Relaxed crystal structures

Cs2TlInF6 (Fm-3m), relaxed in HSE06:
{"group": "Fm-3m", "cell": {"a": 9.557}, "sites": [["Cs", "8c", 0.25, 0.25, 0.25], ["Tl", "4a", 0, 0, 0], ["In", "4b", 0.5, 0.5, 0.5], ["F", "24e", 0.282, 0, 0]]}

Cs2KInF6 (Fm-3m), relaxed in HSE06:
{"group": "Fm-3m", "cell": {"a": 9.349}, "sites": [["Cs", "8c", 0.25, 0.25, 0.25], ["K", "4a", 0, 0, 0], ["In", "4b", 0.5, 0.5, 0.5], ["F", "24e", 0.2771, 0, 0]]}

K2NaInF6 (Fm-3m), relaxed in HSE06:
{"group": "Fm-3m", "cell": {"a": 8.621}, "sites": [["K", "8c", 0.25, 0.25, 0.25], ["Na", "4a", 0, 0, 0], ["In", "4b", 0.5, 0.5, 0.5], ["F", "24e", 0.2601, 0, 0]]}

K2LiInF6 (Fm-3m), relaxed in HSE06:
{"group": "Fm-3m", "cell": {"a": 8.29}, "sites": [["K", "8c", 0.25, 0.25, 0.25], ["Li", "4a", 0, 0, 0], ["In", "4b", 0.5, 0.5, 0.5], ["F", "24e", 0.25, 0, 0]]}

Cs2LiInF6 (Fm-3m), relaxed in HSE06:
{"group": "Fm-3m", "cell": {"a": 8.765}, "sites": [["Cs", "8c", 0.25, 0.25, 0.25], ["Li", "4a", 0, 0, 0], ["In", "4b", 0.5, 0.5, 0.5], ["F", "24e", 0.2602, 0, 0]]}

Ar2YInF6 (Fm-3m), relaxed in HSE06:
{"group": "Fm-3m", "cell": {"a": 8.633}, "sites": [["Ar", "8c", 0.25, 0.25, 0.25], ["Y", "4a", 0, 0, 0], ["In", "4b", 0.5, 0.5, 0.5], ["F", "24e", 0.256, 0, 0]]}

Ar2LaInF6 (Fm-3m), relaxed in HSE06:
{"group": "Fm-3m", "cell": {"a": 8.917}, "sites": [["Ar", "8c", 0.25, 0.25, 0.25], ["La", "4a", 0, 0, 0], ["In", "4b", 0.5, 0.5, 0.5], ["F", "24e", 0.2647, 0, 0]]}

Na3InF6 (Fm-3m), relaxed in HSE06:
{"group": "Fm-3m", "cell": {"a": 8.473}, "sites": [["Na", "8c", 0.25, 0.25, 0.25], ["Na", "4a", 0, 0, 0], ["In", "4b", 0.5, 0.5, 0.5], ["F", "24e", 0.2575, 0, 0]]}
